Relaxed structures from a DFT study of Al on Ga's site next to a vacancy of Ga in Ga2O3 (C2/m); on the Ga site with 4 O at a mean 1.84 Å and the Ga site with 4 O at a mean 1.84 Å

They can include metastable forms, forms that only their symmetry keeps from distorting, and reference structures, such as a clean host or a free molecule. Many lattices were held, and may come from another functional. Learned potentials proposed many of the starting structures, and made any amorphous part.

A supercell with the defect (1 Al, 66 Ga and 102 O atoms, charge -1, net moment 2 μB), relaxed in HSE06:
169
Lattice="-3.3507 -4.5598 -11.2842 -1.3888 -12.1593 5.641 -10.8679 6.0797 -5.6454" pbc="T T T"
Ga -13.551 -1.347 -15.298
O -13.086 -4.573 -13.499
O -13.111 -1.502 -13.506
O -12.984 1.51 -13.413
Ga -10.173 -0.006 -12.953
Ga -10.134 -3.058 -12.941
O -9.132 -4.563 -12.652
O -9.179 -1.517 -12.656
Ga -13.401 -3.051 -12.368
Ga -13.424 -6.106 -12.33
Ga -13.43 -0.05 -12.288
O -11.508 -6.069 -11.666
O -11.514 -3.034 -11.668
O -11.527 0.014 -11.66
O -5.318 -4.56 -11.499
O -13.557 -7.595 -10.921
O -7.446 -6.09 -10.921
O -13.57 -4.57 -10.932
O -7.443 -3.029 -10.924
O -13.57 -1.526 -10.912
Ga -11.695 -7.602 -10.257
Ga -11.682 -4.562 -10.26
Ga -11.823 -10.641 -10.243
Ga -5.579 -6.05 -10.178
Ga -5.578 -3.074 -10.18
Ga -11.673 -1.519 -10.236
Ga -11.685 1.53 -10.203
O -3.677 -5.944 -10.009
O -9.781 -7.597 -9.913
O -9.774 -4.553 -9.914
O -9.766 -1.513 -9.919
O -9.768 1.524 -9.926
Ga -8.816 -9.133 -9.633
Ga -8.785 -6.077 -9.636
Ga -8.775 -3.039 -9.631
Ga -8.773 0.007 -9.623
O -12.038 -12.164 -9.078
O -12.042 -9.114 -9.085
O -5.901 -7.597 -9.06
O -12.012 -6.072 -9.093
O -12.018 -3.036 -9.09
O -5.907 -1.527 -9.064
O -12.015 0.005 -9.076
O -11.978 3.078 -9.069
O -6.042 -4.561 -8.995
O -8.342 -12.153 -7.863
O -8.345 -9.126 -7.855
O -8.355 -6.081 -7.853
O -8.358 -3.02 -7.844
O -8.348 0.024 -7.843
Ga -5.417 -10.702 -7.301
Ga -11.557 -9.122 -7.327
Ga -5.424 -7.628 -7.299
Ga -11.547 -6.071 -7.329
Ga -5.446 -4.571 -7.291
Ga -11.556 -3.01 -7.319
Ga -5.439 -1.522 -7.299
Ga -11.563 0.071 -7.296
Ga -11.545 3.22 -7.272
O -4.461 -12.241 -7.024
O -10.583 -10.641 -7.013
O -4.451 -9.154 -7.001
O -10.582 -7.602 -7.011
O -4.446 -6.085 -7.015
O -10.583 -4.54 -7.009
O -4.45 -3.053 -7.014
O -10.593 -1.478 -7.021
O -10.599 1.607 -7.03
O -10.542 4.696 -6.92
Ga -8.645 -13.679 -6.692
Ga -8.662 -10.647 -6.692
Ga -8.661 -7.604 -6.7
Ga -8.663 -4.553 -6.698
Ga -8.68 -1.498 -6.687
Ga -8.698 1.554 -6.674
Ga -2.57 -3.01 -6.647
O -6.784 -13.672 -6.018
O -6.766 -10.65 -6.011
O -12.911 -9.135 -6.027
O -6.771 -7.609 -6.012
O -12.901 -6.092 -6.049
O -6.782 -4.558 -5.991
O -6.782 -1.518 -6.007
O -6.782 1.514 -6.01
O -8.825 -12.153 -5.279
O -8.825 -9.121 -5.281
O -8.824 -6.082 -5.298
O -8.836 -3.031 -5.277
O -2.696 -1.504 -5.262
O -8.841 0.011 -5.278
O -8.823 3.033 -5.271
O -2.706 -4.548 -5.24
Ga -6.909 -12.194 -4.615
Ga -6.927 -9.141 -4.602
Ga -13.037 -7.629 -4.642
Ga -6.944 -6.086 -4.59
Ga -6.947 -3.036 -4.589
Ga -6.945 0.007 -4.596
Ga -6.962 3.04 -4.597
O -5.065 -15.336 -4.368
O -5.008 -12.247 -4.259
O -5.014 -9.162 -4.267
O -11.157 -7.587 -4.274
O -5.023 -6.099 -4.28
O -11.161 -4.554 -4.274
O -5.025 -3.038 -4.278
O -11.156 -1.486 -4.288
O -5.024 0.002 -4.276
O -11.146 1.602 -4.265
Ga -4.062 -13.861 -4.017
Ga -4.044 -10.711 -3.993
Ga -10.168 -9.117 -3.99
Ga -4.051 -7.63 -3.97
Ga -10.161 -6.068 -3.998
Ga -4.06 -4.569 -3.96
Ga -10.183 -3.012 -3.99
Ga -4.05 -1.518 -3.962
Ga -10.19 0.063 -3.988
O -7.259 -10.664 -3.446
O -7.249 -7.619 -3.445
O -7.252 -4.559 -3.436
O -7.262 -1.514 -3.434
O -7.265 1.513 -3.426
O -9.565 -6.079 -2.293
O -3.629 -13.717 -2.22
O -3.593 -10.645 -2.212
O -9.701 -9.113 -2.225
O -3.589 -7.603 -2.199
O -3.595 -4.567 -2.196
O -9.706 -3.042 -2.228
O -3.565 -1.525 -2.204
O -3.569 1.524 -2.211
Ga -6.834 -10.646 -1.665
Ga -6.832 -7.6 -1.658
Ga -6.822 -4.562 -1.653
Ga -6.791 -1.506 -1.656
O -5.839 -12.163 -1.363
O -5.841 -9.127 -1.37
O -5.833 -6.086 -1.375
O -5.826 -3.043 -1.376
O -11.931 -4.694 -1.28
Ga -3.922 -12.17 -1.086
Ga -3.934 -9.12 -1.052
Ga -10.029 -7.565 -1.108
Ga -10.028 -4.59 -1.111
Ga -3.925 -6.078 -1.029
Ga -3.912 -3.037 -1.032
Ga -3.784 0.001 -1.046
O -2.037 -9.113 -0.377
O -8.164 -7.61 -0.365
O -2.037 -6.07 -0.357
O -8.161 -4.55 -0.368
O -2.05 -3.045 -0.368
Al 0 0 -0.001
O -10.289 -6.079 0.21
O -4.08 -10.654 0.371
O -4.094 -7.606 0.379
O -4.099 -4.571 0.377
Ga -2.177 -10.59 0.999
Ga -2.183 -4.533 1.041
Ga -2.206 -7.588 1.079
O -6.428 -9.123 1.367
O -6.476 -6.077 1.364
Ga -5.435 -10.633 1.665
Ga -5.473 -7.582 1.652
O -2.623 -12.15 2.124
O -2.496 -9.138 2.217
O -2.521 -6.066 2.21
Ga -2.057 -9.292 4.009
